Relaxed crystal structures

Ba2Co2O5 (C2/c), relaxed in r2SCAN+U:
{"group": "C2/c", "cell": {"a": 9.934, "b": 5.793, "c": 12.079, "beta": 123.36}, "sites": [["Ba", "4a", 0, 0, 0], ["Ba", "4e", 0, 0.5489, 0.25], ["Co", "8f", 0.225, 0.5038, 0.0887], ["O", "4b", 0, 0.5, 0], ["O", "4c", 0.25, 0.25, 0], ["O", "4d", 0.25, 0.25, 0.5], ["O", "8f", 0.1696, 0.9061, 0.2475]]}

Ba2Co2O5 (C2/c), relaxed in r2SCAN+U:
{"group": "C2/c", "cell": {"a": 9.892, "b": 5.725, "c": 12.129, "beta": 121.82}, "sites": [["Ba", "4a", 0, 0, 0], ["Ba", "4e", 0, 0.5358, 0.25], ["Co", "8f", 0.2254, 0.0362, 0.3374], ["O", "4e", 0, 0.0356, 0.25], ["O", "8f", 0.3367, 0.9749, 0.5021], ["O", "8f", 0.2338, 0.7963, 0.2288]]}

Ba4Co2O3(PO4)2 (R-3m), relaxed in r2SCAN+U:
{"group": "R-3m", "cell": {"a": 5.72, "c": 29.128}, "sites": [["Ba", "3a", 0, 0, 0], ["Ba", "3b", 0, 0, 0.5], ["Ba", "6c", 0, 0, 0.2411], ["Co", "6c", 0, 0, 0.1319], ["P", "6c", 0, 0, 0.3866], ["O", "6c", 0, 0, 0.3344], ["O", "9d", 0.5, 0, 0.5], ["O", "18h", 0.1867, 0.3734, 0.0728]]}

BaCo2O4 (Cmce), relaxed in r2SCAN+U:
{"group": "Cmce", "cell": {"a": 9.571, "b": 7.537, "c": 6.087}, "sites": [["Ba", "4b", 0.5, 0, 0], ["Co", "8d", 0.1485, 0, 0], ["O", "8f", 0, 0.1547, 0.9174], ["O", "8e", 0.25, 0.0322, 0.25]]}

Ba2Co2O5 (Cc), relaxed in r2SCAN+U:
{"group": "Cc", "cell": {"a": 9.973, "b": 5.738, "c": 10.364, "beta": 108.04}, "sites": [["Ba", "4a", 0, 0.2276, 0], ["Ba", "4a", 0.2546, 0.2383, 0.752], ["Co", "4a", 0.1221, 0.2569, 0.3427], ["Co", "4a", 0.3973, 0.2507, 0.159], ["O", "4a", 0.2435, 0.1858, 0.4996], ["O", "4a", 0.2407, 0.2631, 0.2169], ["O", "4a", 0.4284, 0.2645, 1.002], ["O", "4a", 0.5032, 0.489, 0.7569], ["O", "4a", 0.5157, 0.0183, 0.2766]]}
